Relaxed surfaces of Ni3Mn (Pm-3m)

Miller indices refer to the conventional cell with roughly a = 3.6 Å. A slab's termination, or an adsorbate's site, needn't be the most stable one. Unless it was free, the lattice is the bulk crystal's, which may come from another functional.

A (111) slab (5 Mn and 15 Ni atoms, net moment 28.9 μB), relaxed in r2SCAN:
20
Lattice="5.0184 0 0 2.5092 4.346 0 0 0 22.475" pbc="T T F"
Mn 5.018 2.897 7.069
Ni 1.247 0.72 7.204
Ni 3.772 0.72 7.204
Ni 2.509 2.907 7.204
Mn 2.509 1.449 9.204
Ni 5.018 1.461 9.184
Ni 3.775 3.615 9.184
Ni 6.262 3.615 9.184
Mn 0 0 11.237
Ni 2.509 0 11.237
Ni 1.255 2.173 11.237
Ni 3.764 2.173 11.237
Ni 1.265 0.731 13.291
Ni 3.753 0.731 13.291
Ni 2.509 2.885 13.291
Mn 5.018 2.897 13.271
Ni 5.018 1.44 15.271
Ni 3.756 3.626 15.271
Ni 6.281 3.626 15.271
Mn 2.509 1.449 15.406

A (100) slab (3 Mn and 9 Ni atoms, net moment 17.4 μB), relaxed in r2SCAN with the first 4 atoms held:
12
Lattice="3.5485 0 0 0 3.5485 0 0 0 23.1513" pbc="T T F"
Mn 0 0 10.689
Ni 1.774 1.774 10.689
Ni 1.774 0 12.463
Ni 0 1.774 12.463
Mn 0 0 7.08
Ni 1.774 1.774 7.27
Ni 1.774 0 8.91
Ni 0 1.774 8.91
Mn 0 0 14.231
Ni 1.774 1.774 14.268
Ni 1.774 0 15.968
Ni 0 1.774 15.968

A (221) slab (9 Mn and 27 Ni atoms, net moment 52.5 μB), relaxed in r2SCAN with the first 16 atoms held:
36
Lattice="5.0184 0 0 2.5092 7.5276 0 0 0 24.3342" pbc="T T F"
Ni 1.255 3.764 10.097
Ni 3.764 3.764 10.097
Ni 2.509 1.673 10.689
Mn 5.018 1.673 10.689
Ni 3.764 7.109 11.28
Ni 6.273 7.109 11.28
Ni 2.509 5.018 11.871
Mn 5.018 5.018 11.871
Ni 1.255 2.927 12.463
Ni 3.764 2.927 12.463
Mn 2.509 0.836 13.054
Ni 5.018 0.836 13.054
Ni 3.764 6.273 13.646
Ni 6.273 6.273 13.646
Mn 2.509 4.182 14.237
Ni 5.018 4.182 14.237
Mn 5.018 6.754 7.148
Ni 2.509 6.675 7.289
Ni 3.785 4.629 7.798
Ni 6.252 4.629 7.798
Mn 2.509 2.484 8.247
Ni 5.018 2.53 8.355
Ni 1.25 0.447 8.906
Ni 3.769 0.447 8.906
Mn 2.509 5.86 9.542
Ni 5.018 5.877 9.507
Ni 1.242 2.088 14.824
Ni 3.776 2.088 14.824
Mn 2.509 7.498 15.416
Ni 5.018 7.492 15.444
Ni 3.773 5.425 15.978
Ni 6.264 5.425 15.978
Ni 2.509 3.319 16.544
Mn 5.018 3.368 16.656
Ni 1.276 1.272 17.069
Ni 3.743 1.272 17.069

A (110) slab (5 Mn and 15 Ni atoms, net moment 29 μB), relaxed in r2SCAN with the first 8 atoms held:
20
Lattice="3.5485 0 0 0 5.0184 0 0 0 25.5713" pbc="T T F"
Ni 1.774 1.255 10.904
Ni 1.774 3.764 10.904
Ni 0 0 12.158
Mn 0 2.509 12.158
Ni 1.774 1.255 13.413
Ni 1.774 3.764 13.413
Mn 0 0 14.668
Ni 0 2.509 14.668
Mn 0 2.509 7.124
Ni 0 0 7.275
Ni 1.774 1.255 8.368
Ni 1.774 3.763 8.368
Ni 0 2.509 9.639
Mn 0 0 9.672
Ni 1.774 1.255 15.922
Ni 1.774 3.764 15.922
Ni 0 0 17.216
Mn 0 2.509 17.182
Ni 1.774 1.238 18.333
Ni 1.774 3.78 18.333
